Relaxed structures: amorphous SiO2/HfO2 with an oxide layer of 50% Al and 50% Th

Each slab has the added oxide between SiO2 below and HfO2 above. Learned potentials melted, quenched and relaxed it. DFT then relaxed only its middle, for up to 12 steps.

A slab (Al4Hf24O110Si24Th4), relaxed in r2SCAN:
166
Lattice="10.5 0 0 0 10.5 0 0 0 29" pbc="T T F"
O 3.56 4.599 5.166
O 1.228 3.155 5.369
O 6.222 5.467 5.42
O 5.62 2.829 5.492
O 1.014 5.761 5.519
O 0.452 0.403 5.763
Si 5.069 4.354 5.812
Si 2.032 4.522 5.817
O 8.871 6.285 5.833
O 6.392 0.08 5.877
O 6.923 8.059 5.941
O 0.21 8.219 6.023
Si 7.275 6.494 6.175
Si 0.953 1.858 6.33
Si 10.4 6.647 6.32
Si 6.131 1.59 6.444
Si 10.399 9.663 6.696
Si 7.186 9.444 6.756
O 2.431 1.623 6.939
O 8.786 9.761 6.866
O 7.603 1.926 7.003
O 10.278 2.245 7.384
O 4.848 4.446 7.419
O 2.263 4.556 7.429
O 5.017 1.381 7.597
O 8.531 4.134 7.759
O 7.056 6.276 7.766
Si 8.781 2.547 7.891
O 0.083 6.417 7.93
Si 3.51 1.493 8.131
O 0.661 9.747 8.141
O 6.623 9.384 8.291
Si 3.548 4.322 8.388
Si 7.683 5.137 8.697
O 3.064 0.186 8.94
O 3.448 2.837 9.036
O 2.241 7.489 8.956
Si 0.755 6.874 9.3
O 8.452 2.197 9.448
Si 1.552 10.265 9.436
O 3.754 5.442 9.484
O 6.48 4.552 9.609
O 4.867 7.84 9.608
Si 6.186 8.801 9.709
O 0.837 1.198 9.778
Si 3.531 6.996 9.8
O 8.67 5.749 9.856
O 10.158 7.834 10.043
O 7.456 8.004 10.255
O 1.081 5.679 10.38
Si 8.764 7.168 10.635
O 1.688 9.359 10.762
O 5.78 9.852 10.858
Si 8.388 2.349 11.074
Si 6.34 4.541 11.238
Si 0.449 1.397 11.339
O 3.176 6.852 11.416
O 9.913 2.63 11.542
O 7.677 1.022 11.643
O 4.944 3.87 11.581
O 7.615 3.632 11.734
O 10.101 0.108 11.785
Si 1.894 5.788 11.789
O 1.816 1.58 12.147
O 6.459 5.916 12.104
Si 6.413 0.161 12.152
O 9.015 7.223 12.211
O 2.3 4.452 12.523
O 5.29 1.167 12.654
Th 3.62 2.59 12.693
Th 0.401 8.884 12.694
O 1.062 6.618 12.893
Th 4.916 7.6 13.116
O 6.778 9.46 13.228
O 3.784 9.436 13.657
Th 8.177 5.726 14.035
O 3.431 6.444 14.253
O 9.396 9.97 14.287
O 1.529 10.366 14.393
O 10.384 4.777 14.652
Al 7.87 9.207 14.668
Hf 1.67 5.98 14.831
O 5.978 6.8 14.777
Si 3.107 10.345 14.781
O 3.602 1.459 14.887
O 8.507 7.595 14.879
O 10.372 2.053 14.956
Al 0.04 0.375 15.192
O 0.935 7.767 15.239
Si 0.261 3.455 15.558
O 1.916 3.692 15.702
O 7.175 4.72 15.664
Al 5.736 5.6 16.056
O 7.031 9.809 16.081
O 4.331 4.469 16.181
O 3.387 9.833 16.271
Hf 3.584 2.622 16.55
O 0.186 10.149 16.803
O 10.058 3.645 16.997
O 1.688 6.13 17.118
Hf 0.584 8.072 17.182
O 5.073 1.263 17.65
O 5.207 6.442 17.582
O 9.586 6.678 17.612
O 2.189 1.617 17.678
Hf 6.651 10.276 17.875
O 8.487 0.883 18.026
Hf 3.43 5.402 18.05
Hf 3.214 10.203 18.187
Hf 0.134 5.03 18.307
Al 9.971 0.009 18.357
O 2.043 8.69 18.373
O 4.091 3.521 18.487
O 4.883 9.304 18.737
O 7.207 8.558 18.768
O 1.897 4.311 18.926
O 9.904 8.89 18.897
O 6.933 3.42 19.19
Hf 5.468 7.43 19.362
Hf 8.748 7.366 19.409
Hf 5.306 2.305 19.458
Hf 8.498 2.344 19.463
Hf 1.585 2.4 19.484
O 10.179 3.417 19.544
O 0.095 0.945 19.722
O 3.772 6.274 19.772
O 6.827 0.908 19.895
O 3.368 1.115 19.892
O 7.022 6.285 19.924
O 10.254 6.087 19.97
O 5.197 2.18 21.548
O 1.71 7.425 21.544
O 5.204 7.429 21.544
O 1.694 2.176 21.55
O 8.688 2.183 21.552
O 8.696 7.43 21.55
O 1.703 4.898 21.743
O 5.203 4.901 21.746
O 1.699 10.15 21.739
O 5.203 10.153 21.738
O 8.701 10.152 21.742
O 8.703 4.904 21.753
Hf 3.451 0.767 22.028
Hf 6.951 0.772 22.031
Hf 10.45 0.766 22.033
Hf 3.454 6.016 22.03
Hf 6.951 6.019 22.036
Hf 10.455 6.013 22.033
Hf 1.7 3.43 23.136
Hf 5.199 3.43 23.136
Hf 8.698 3.431 23.14
Hf 1.705 8.678 23.128
Hf 5.204 8.681 23.128
Hf 8.702 8.683 23.133
O 3.45 2.136 23.503
O 6.944 2.138 23.508
O 10.445 2.134 23.506
O 3.458 7.387 23.501
O 6.948 7.389 23.508
O 10.46 7.384 23.5
O 3.449 4.58 23.561
O 6.949 4.581 23.565
O 10.454 4.576 23.566
O 3.452 9.829 23.553
O 6.954 9.832 23.556
O 10.453 9.825 23.559

A slab (Al4Hf24O110Si24Th4), relaxed in r2SCAN:
166
Lattice="10.5 0 0 0 10.5 0 0 0 29" pbc="T T F"
O 8.038 7.598 5.211
O 9.515 9.741 5.234
O 1.297 8.131 5.296
O 1.614 5.299 5.414
O 1.598 0.231 5.461
O 8.597 4.931 5.596
O 2.584 2.646 5.71
O 6.602 9.758 5.69
Si 8.099 9.102 5.841
Si 0.568 9.525 5.794
Si 1.216 6.733 6.137
O 4.185 0.449 6.172
O 0.085 3.268 6.208
Si 1.607 3.85 6.218
Si 8.619 6.443 6.175
Si 2.69 1.112 6.293
O 10.165 6.702 6.576
Si 9.147 3.828 6.672
O 7.977 2.748 6.838
Si 5.559 10.349 6.83
O 0.426 9.484 7.42
O 7.773 6.522 7.548
O 2.138 6.81 7.472
O 8.351 9.051 7.452
O 6.371 1.012 7.577
O 2.039 4.202 7.737
O 2.243 1.185 7.863
O 9.152 0.88 8.038
Si 7.746 1.691 8.033
O 5.19 9.317 8.061
O 9.245 4.48 8.18
Si 9.56 9.828 8.208
Si 2.451 5.575 8.485
Si 8.066 5.465 8.728
O 4.051 5.562 8.73
O 6.657 4.666 8.807
Si 2.704 0.59 9.318
O 4.293 1.01 9.462
O 7.539 2.299 9.488
O 3.122 9.472 9.52
Si 4.714 9.922 9.476
Si 5.22 4.83 9.602
O 9.581 9.072 9.643
O 1.558 5.779 9.804
O 8.509 6.39 9.975
O 4.549 3.469 10.246
Si 9.127 7.791 10.537
O 1.736 0.883 10.578
O 5.864 9.732 10.585
Si 7.825 2.29 11.073
O 5.695 5.286 11.166
Si 1.258 6.337 11.298
O 8.04 0.681 11.386
O 10.401 7.295 11.372
O 7.867 8.409 11.418
O 8.914 3.351 11.509
Si 7.12 9.901 11.598
Si 5.271 3.749 11.708
O 2.497 7.266 11.688
O 6.47 2.675 11.895
Si 2.01 0.578 12.177
O 0.962 5.133 12.297
O 2.925 9.75 12.49
O 2.759 1.88 12.747
O 4.776 7.745 12.763
Si 3.227 8.149 12.817
Al 6.463 7.8 12.922
O 0.636 0.421 12.996
O 4.518 3.675 13.118
O 6.624 9.604 13.109
Th 9.542 4.674 13.26
O 7.56 6.747 13.665
Si 3.766 2.437 13.9
O 10.154 2.759 13.979
O 8.874 0.391 14.224
Si 10.288 1.161 14.212
O 2.619 7.881 14.291
O 4.553 1.124 14.44
O 10.391 6.556 14.701
O 2.973 3.078 15.137
Th 6.909 0.401 15.272
O 8.212 4.67 15.332
Al 1.458 7.08 15.373
O 0.726 1.024 15.572
Th 8.425 6.951 15.757
Th 2.877 10.32 15.816
O 6.324 2.412 16.148
O 7.331 8.851 16.165
O 4.81 9.368 16.157
O 1.886 5.601 16.306
O 1.272 8.578 16.338
O 8.751 1.838 16.399
Al 7.909 3.375 16.463
Al 2.767 4.08 16.499
O 3.959 0.981 17.512
Hf 10.43 1.726 17.465
O 4.218 3.986 17.64
O 9.569 3.839 17.656
O 9.741 7.069 17.724
O 1.642 3.453 17.754
O 7.052 6.848 17.808
Hf 5.842 8.705 17.755
O 9.562 10.345 17.799
O 1.59 0.185 17.901
O 6.669 0.237 17.902
O 4.552 7.058 17.868
O 6.977 3.829 18.01
Hf 5.634 2.003 18.102
Hf 0.513 5.347 18.221
Hf 0.514 8.886 18.264
Hf 5.573 5.416 18.443
O 1.656 7.095 18.465
O 4.265 9.197 19.139
O 9.471 1.856 19.344
Hf 8.263 0.089 19.366
Hf 3.026 0.392 19.385
Hf 2.958 3.6 19.495
Hf 8.427 3.617 19.491
Hf 8.384 7.124 19.461
Hf 3.269 7.404 19.49
O 4.332 2.08 19.702
O 9.49 5.397 19.672
O 6.971 8.813 19.698
O 9.507 8.804 19.726
O 6.996 1.934 19.836
O 4.152 5.455 19.818
O 1.555 5.058 19.898
O 1.823 9.08 19.916
O 1.77 1.952 19.952
O 6.932 5.45 19.97
O 2.876 0.165 21.562
O 8.127 0.165 21.566
O 2.874 3.665 21.564
O 8.126 3.665 21.568
O 2.876 7.165 21.561
O 8.128 7.164 21.566
O 0.348 0.165 21.754
O 5.598 0.165 21.758
O 0.346 3.666 21.759
O 5.596 3.663 21.758
O 0.347 7.166 21.758
O 5.6 7.164 21.757
Hf 1.462 1.916 22.045
Hf 1.462 5.416 22.045
Hf 6.713 5.413 22.049
Hf 1.463 8.915 22.043
Hf 6.714 8.915 22.048
Hf 6.714 1.915 22.05
Hf 4.126 0.163 23.148
Hf 9.379 0.164 23.149
Hf 4.125 3.662 23.149
Hf 4.127 7.164 23.145
Hf 9.376 3.664 23.152
Hf 9.377 7.165 23.151
O 2.831 1.917 23.52
O 8.083 1.917 23.525
O 2.83 5.419 23.519
O 8.081 5.416 23.524
O 2.832 8.918 23.518
O 8.082 8.917 23.523
O 0.024 1.913 23.572
O 5.273 1.914 23.575
O 0.024 5.415 23.573
O 5.271 5.413 23.57
O 0.025 8.915 23.571
O 5.273 8.913 23.571

A slab (Al4Hf24O110Si24Th4), relaxed in r2SCAN:
166
Lattice="10.5 0 0 0 10.5 0 0 0 29" pbc="T T F"
O 6.117 7.909 5.317
O 3.55 8.438 5.255
O 0.806 8.001 5.45
O 8.722 7.001 5.488
O 2.307 5.9 5.697
O 5.354 0.035 5.915
Si 2.321 7.546 5.878
Si 4.986 8.916 5.942
O 6.654 5.325 5.958
Si 7.18 6.887 6.048
O 6.625 2.439 6.319
Si 10.06 7.42 6.354
Si 6.469 0.862 6.84
O 7.717 10.283 6.783
O 0.992 3.598 6.891
Si 6.401 3.985 6.9
Si 1.484 5.181 6.945
O 0.138 6.085 7.115
O 9.618 8.591 7.406
O 4.889 4.062 7.47
O 7.299 7.582 7.533
O 2.421 7.739 7.492
O 4.834 8.659 7.548
Si 8.091 9.01 7.771
O 7.447 4.266 8.1
Si 1.266 2.675 8.225
O 2.571 5.163 8.171
O 0.709 1.144 8.338
Si 3.432 8.661 8.343
O 2.777 10.134 8.335
O 2.889 2.609 8.416
O 6.251 1.048 8.464
Si 3.678 4.028 8.537
O 7.822 9.574 9.238
Si 1.645 0.236 9.388
O 8.61 2.776 9.615
Si 8.072 4.313 9.577
O 0.6 3.153 9.676
Si 6.556 10.47 9.688
O 3.381 7.874 9.752
O 9.155 5.524 9.898
O 4.306 4.47 9.967
O 5.428 9.335 10.124
O 1.054 9.356 10.085
Si 9.896 2.326 10.494
O 10.11 0.697 10.632
O 6.87 4.549 10.619
O 2.262 1.077 10.684
O 9.393 8.17 10.74
O 5.531 6.799 10.846
Si 4.62 8.123 10.838
O 0.996 6.627 10.877
Si 9.89 6.607 10.894
O 6.946 0.718 11.046
Si 5.42 5.151 10.952
Al 1.937 8.069 11.175
Si 10.119 9.613 11.293
O 4.517 0.644 11.697
O 9.498 2.962 11.929
O 3.564 8.31 12.05
Si 3.083 1.227 12.098
Si 5.993 0.7 12.361
O 9.314 6.296 12.438
O 0.813 8.956 12.403
O 5.099 4.839 12.469
O 9.044 9.932 12.495
O 3.424 2.627 12.885
O 6.175 2.042 13.184
O 2.478 0.338 13.32
Al 5.017 3.342 13.263
O 6.119 9.834 13.261
Si 9.761 2.786 13.525
O 0.838 2.428 13.575
Th 7.962 8.462 13.586
Si 9.898 5.754 13.882
Al 1.488 9.55 13.918
O 0.971 5.957 14.026
O 9.402 4.26 14.169
O 8.833 1.7 14.286
O 2.423 8.312 14.701
O 9.158 6.814 14.893
O 5.362 3.621 14.977
Th 4.585 9.016 15.116
Th 2.235 2.168 15.208
O 4.319 0.873 15.336
O 4.118 6.591 15.4
O 6.561 8.042 15.378
O 8.931 9.484 15.371
O 0.984 10.376 15.462
O 2.738 4.381 15.579
Hf 2.036 6.415 15.624
Al 5.514 2.033 15.847
Hf 8.996 1.041 16.125
O 0.095 2.371 16.072
Hf 4.526 4.89 16.347
O 7.033 1.466 16.483
Hf 9.147 7.856 16.674
O 0.784 7.95 16.667
O 0.576 5.348 16.943
Si 1.039 9.582 16.921
O 4.807 2.877 17.299
O 4.9 9.131 17.351
O 7.942 6.455 17.478
O 2.448 9.788 17.599
Hf 0.202 3.455 17.746
O 2.923 6.071 17.699
O 7.807 9.107 17.689
O 10.199 10.113 17.737
O 2.006 2.593 17.792
O 8.963 2.416 17.942
O 5.49 5.855 17.872
Hf 6.208 7.777 17.995
Th 6.764 2.396 18.79
Hf 1.12 6.266 18.791
O 9.908 7.576 18.844
O 4.808 0.9 19.144
Hf 3.415 2.421 19.241
O 10.142 4.854 19.225
Hf 3.679 9.639 19.217
Hf 8.492 5.925 19.345
Hf 8.836 9.458 19.345
Hf 4.048 5.837 19.45
O 4.845 7.822 19.518
O 4.739 3.954 19.609
O 2.214 4.621 19.738
O 7.652 0.535 19.751
O 7.413 4.337 19.782
O 2.233 7.667 19.772
O 7.506 7.8 19.806
O 2.379 0.708 19.867
O 3.489 2.512 21.448
O 8.738 2.51 21.446
O 3.49 6.001 21.446
O 8.738 6.006 21.445
O 3.492 9.502 21.442
O 8.744 9.504 21.445
O 0.959 2.505 21.637
O 6.209 2.506 21.64
O 0.96 6.004 21.637
O 6.21 6.004 21.642
O 0.964 9.505 21.644
O 6.215 9.503 21.634
Hf 2.076 0.756 21.927
Hf 7.327 0.756 21.922
Hf 2.079 4.256 21.928
Hf 7.328 4.255 21.928
Hf 2.079 7.753 21.924
Hf 7.33 7.754 21.928
Hf 4.741 2.505 23.033
Hf 9.99 2.505 23.031
Hf 4.741 6.003 23.034
Hf 9.992 6.004 23.031
Hf 4.744 9.502 23.026
Hf 9.991 9.504 23.033
O 3.444 0.757 23.397
O 5.886 0.752 23.447
O 8.692 0.758 23.399
O 3.445 4.262 23.407
O 8.696 4.262 23.404
O 3.448 7.755 23.396
O 8.698 7.757 23.403
O 0.635 0.756 23.456
O 0.639 4.252 23.454
O 5.889 4.251 23.458
O 0.641 7.752 23.454
O 5.891 7.756 23.454

A slab (Al4Hf24O110Si24Th4), relaxed in r2SCAN:
166
Lattice="10.5 0 0 0 10.5 0 0 0 29" pbc="T T F"
O 10.174 3.996 5.18
O 0.719 6.55 5.248
O 10.313 9.225 5.341
O 7.575 3.194 5.482
O 9.475 1.37 5.571
O 2.319 4.42 5.559
O 6.128 1.006 5.658
O 4.923 3.544 5.833
Si 0.816 5 5.812
Si 9.132 2.937 5.888
Si 0.765 8.012 5.952
O 2.261 8.677 6.012
O 4.152 6.164 6.101
Si 10.264 0.127 6.225
Si 6.217 2.586 6.159
O 5.412 8.695 6.235
Si 3.755 4.588 6.331
O 3.888 0.28 6.411
O 1.303 0.606 6.441
Si 5.433 10.312 6.552
Si 2.505 10.096 6.814
Si 4.936 7.294 6.977
O 0.504 5.069 7.41
O 6.242 6.45 7.424
O 9.269 3.171 7.493
O 0.287 7.834 7.496
O 9.679 10.195 7.688
O 6.409 2.52 7.784
O 8.171 8.088 7.846
O 3.454 4.271 7.895
O 6.099 10.469 8.035
Si 9.619 8.668 8.246
Si 9.75 4.507 8.278
O 4.032 7.667 8.281
O 8.523 5.543 8.404
Si 7.463 6.754 8.417
O 2.544 9.824 8.406
Si 6.594 1.3 8.846
Si 3.249 3.628 9.306
Si 3.241 8.649 9.313
O 8.037 0.907 9.393
O 1.95 2.784 9.395
O 10.209 3.948 9.716
O 9.616 9.128 9.818
O 6.883 6.707 9.938
O 10.438 1.224 10.091
O 5.702 1.796 10.102
O 2.267 7.645 10.109
Si 9.194 0.183 10.283
Si 0.536 2.694 10.298
O 4.064 9.5 10.444
O 4.263 3.871 10.452
O 6.876 4.137 10.73
Si 5.662 3.113 11.078
Si 7.427 5.666 11.104
O 8.996 5.931 11.237
O 2.555 0.965 11.487
O 8.667 0.107 11.792
O 0.936 2.953 11.826
Si 2.41 7.411 11.756
Si 3.361 10.093 11.809
O 1.189 6.508 12.197
O 3.876 6.903 12.172
Al 10.001 6.755 12.415
O 2.332 8.958 12.355
O 5.401 2.681 12.574
O 6.816 5.873 12.6
O 7.066 8.659 12.579
Si 1.676 1.744 12.657
O 9.765 8.452 12.786
Si 8.454 9.394 12.885
O 4.401 10.457 12.992
O 0.659 0.78 13.377
Al 4.467 1.639 13.619
O 2.81 2.399 13.646
Th 5.452 7.606 13.63
O 9.489 6.013 13.939
Al 7.84 5.34 14.009
O 8.103 3.669 14.163
O 8.449 9.904 14.443
O 6.821 6.23 15.139
Th 0.343 9.935 15.194
O 4.265 6.469 15.278
O 4.655 1.361 15.355
O 1.711 5.703 15.383
Al 10.464 6.028 15.414
O 5.606 9.172 15.426
O 2.577 8.363 15.468
O 2.241 0.62 15.68
O 7.194 1.475 15.812
Hf 8.648 2.881 15.851
Si 2.803 6.785 15.943
O 10.425 1.768 15.973
O 10.366 7.661 16.041
Th 2.23 2.884 16.075
Hf 3.775 9.913 16.096
O 4.344 3.94 16.189
O 9.868 4.59 16.253
Hf 7.288 10.035 16.261
Hf 5.596 5.45 16.596
O 6.839 3.838 16.79
Hf 5.56 2.27 16.927
O 9.22 10.158 16.912
O 3.052 6.59 17.519
O 3.575 2.219 17.785
O 0.962 9.902 17.758
O 7.316 8.774 17.878
O 3.731 9.686 17.935
O 6.275 0.632 18.026
O 8.931 2.675 17.955
O 8.591 6.163 17.984
O 1.046 3.101 18.123
Hf 10.213 1.117 18.183
Th 9.91 8.092 18.24
Hf 9.792 4.503 18.349
O 5.762 5.918 18.502
O 0.66 5.866 18.699
Hf 2.356 9.767 19.44
O 8.801 0.341 19.541
Hf 2.52 2.565 19.543
Hf 2.446 6.428 19.485
Hf 7.122 9.909 19.478
Hf 7.38 6.174 19.565
O 1.075 1.052 19.657
O 1.105 8.129 19.654
O 3.146 4.506 19.946
O 8.611 4.63 20.007
O 8.255 8.001 20.025
O 3.563 0.929 20.09
O 3.555 8.036 20.059
O 2.167 2.751 21.661
O 7.418 2.753 21.666
O 2.159 6.237 21.664
O 7.409 6.237 21.666
O 2.166 9.741 21.663
O 7.418 9.741 21.664
O 4.692 2.746 21.858
O 9.942 2.743 21.856
O 4.685 6.245 21.865
O 9.935 6.239 21.86
O 4.688 9.742 21.859
O 9.942 9.738 21.852
Hf 3.577 0.996 22.147
Hf 8.828 0.99 22.146
Hf 8.823 7.989 22.148
Hf 3.571 4.494 22.151
Hf 8.818 4.49 22.151
Hf 3.571 7.993 22.151
Hf 0.909 2.742 23.244
Hf 6.16 2.745 23.248
Hf 0.904 6.238 23.248
Hf 0.908 9.738 23.244
Hf 6.158 9.742 23.245
Hf 6.155 6.243 23.251
O 2.2 0.994 23.612
O 7.451 0.995 23.613
O 2.195 4.492 23.622
O 7.445 4.494 23.627
O 2.196 7.99 23.619
O 7.448 7.991 23.617
O 5.011 0.994 23.674
O 10.261 0.988 23.671
O 5.004 4.494 23.68
O 10.254 4.489 23.677
O 5.007 7.997 23.681
O 10.257 7.991 23.676

A slab (Al4Hf24O110Si24Th4), relaxed in r2SCAN:
166
Lattice="10.5 0 0 0 10.5 0 0 0 29" pbc="T T F"
O 3.506 0.895 5.136
O 6.03 0.002 5.263
O 0.724 1.404 5.286
O 8.492 1.073 5.364
O 3.828 8.836 5.575
Si 4.524 10.298 5.799
Si 2.151 1.126 6.019
Si 9.848 1.529 6.143
O 1.508 7.546 6.136
Si 7.138 0.727 6.209
O 4.62 3.964 6.248
O 7.426 4.479 6.192
O 1.972 4.996 6.345
O 9.909 5.659 6.426
O 9.697 3.078 6.55
Si 2.565 8.672 6.619
O 1.912 10.171 6.74
O 6.497 2.115 6.779
Si 0.924 6.165 6.81
O 2.488 2.455 6.915
Si 6.124 3.7 6.851
Si 3.104 3.962 6.915
Si 8.919 4.444 6.898
O 4.598 0.019 7.437
O 7.571 10.186 7.392
O 9.974 0.565 7.456
O 3.237 8.404 8.093
Si 8.942 10.105 8.274
O 6.092 4.233 8.394
O 3.309 4.565 8.38
O 0.801 6.593 8.379
O 8.658 4.427 8.516
O 9.435 8.549 8.509
Si 4.135 9.627 8.722
O 6.763 6.559 9.052
Si 7.282 5.022 9.229
Si 10.285 7.421 9.32
O 5.347 8.899 9.524
O 3.124 0.029 9.624
O 8.714 0.4 9.652
Si 3.376 5.212 9.883
O 9.306 6.288 9.906
O 4.299 6.536 9.955
Si 5.715 7.36 10.039
O 1.912 5.536 10.527
O 0.649 7.875 10.621
O 7.728 4.682 10.808
O 10.087 3.571 10.939
Si 2.928 0.879 10.972
O 1.593 1.814 10.992
O 4.012 4.165 10.963
Si 9.347 5.045 10.979
O 4.383 1.598 11.146
Si 8.329 0.443 11.201
O 7.039 1.414 11.467
Si 1.157 6.59 11.537
O 6.38 7.365 11.478
Si 0.264 2.37 11.783
O 8.046 9.521 11.789
O 9.62 1.15 11.988
O 10.29 5.809 12.109
Si 5.628 1.652 12.167
O 2.812 10.414 12.274
Si 4.221 4.084 12.561
O 2.133 7.064 12.673
O 5.616 3.156 12.828
O 4.586 8.516 12.929
O 4.56 5.503 13.227
O 5.263 0.516 13.338
Si 3.966 9.934 13.284
O 0.477 2.629 13.371
O 3.112 3.276 13.394
Al 3.698 7.041 13.379
Th 7.277 8.171 13.363
O 7.506 6.079 13.86
O 9.149 9.635 14.275
Hf 9.613 1.064 14.36
O 8.205 2.423 14.499
Th 6.862 4.321 14.833
O 3.378 10.056 14.789
Hf 1.946 2.837 14.962
O 1.092 0.938 15.129
O 3.549 7.26 15.066
O 1.601 4.957 15.296
O 6.003 8.768 15.388
Al 1.927 10.052 15.807
O 8.78 4.618 16.034
O 0.775 8.767 15.997
Al 9.509 9.263 16.131
Th 5.137 0.381 16.2
O 3.419 2.14 16.204
O 4.854 4.595 16.213
Al 10.493 4.991 16.224
Hf 3.242 5.793 16.213
O 8.286 8.003 16.168
O 9.139 0.569 16.328
O 6.229 2.263 16.337
O 0.465 3.227 16.535
Si 6.786 8.136 16.72
Th 8.479 2.561 17.377
O 0.204 6.232 17.481
O 6.276 6.806 17.453
O 2.672 9.914 17.462
O 6.506 9.473 17.676
O 2.906 7.012 17.764
Hf 4.67 3.206 17.877
O 2.845 4.405 17.885
Hf 1.236 8.145 18.038
O 9.886 9.066 18.016
O 6.602 3.945 18.279
O 5.052 1.123 18.422
Hf 1.217 3.077 18.462
O 0.128 1.44 18.6
O 9.689 3.923 18.739
O 8.018 1.189 19.139
O 2.824 2.051 19.072
Hf 6.305 5.747 19.245
Hf 3.063 0.15 19.376
Hf 9.746 10.416 19.447
Hf 10.049 5.737 19.452
Hf 3.027 5.783 19.535
Hf 6.482 10.394 19.477
O 8.18 6.221 19.654
O 1.205 6.96 19.736
O 4.595 4.205 19.786
O 4.685 6.763 19.789
O 1.282 9.604 19.793
O 1.276 4.347 20.013
O 8.09 9.304 20.035
O 4.651 9.592 19.992
O 2.931 0.124 21.6
O 6.435 0.125 21.602
O 9.936 0.126 21.596
O 2.922 5.375 21.592
O 6.427 5.374 21.588
O 9.937 5.375 21.592
O 2.934 2.848 21.793
O 6.438 2.849 21.79
O 9.937 2.848 21.795
O 2.93 8.099 21.794
O 6.431 8.099 21.785
O 9.93 8.1 21.788
Hf 1.185 3.966 22.081
Hf 4.684 3.965 22.074
Hf 8.188 3.963 22.077
Hf 1.18 9.216 22.081
Hf 4.682 9.216 22.084
Hf 8.182 9.216 22.08
Hf 2.936 1.379 23.184
Hf 6.437 1.382 23.184
Hf 9.936 1.377 23.184
Hf 2.928 6.627 23.178
Hf 6.429 6.629 23.173
Hf 9.93 6.63 23.177
O 4.677 5.335 23.543
O 8.181 5.338 23.544
O 1.183 0.085 23.556
O 4.685 0.086 23.557
O 8.19 0.086 23.554
O 1.187 2.528 23.611
O 4.688 2.528 23.603
O 8.186 2.529 23.61
O 1.181 5.336 23.554
O 1.177 7.779 23.607
O 4.682 7.776 23.606
O 8.178 7.778 23.605
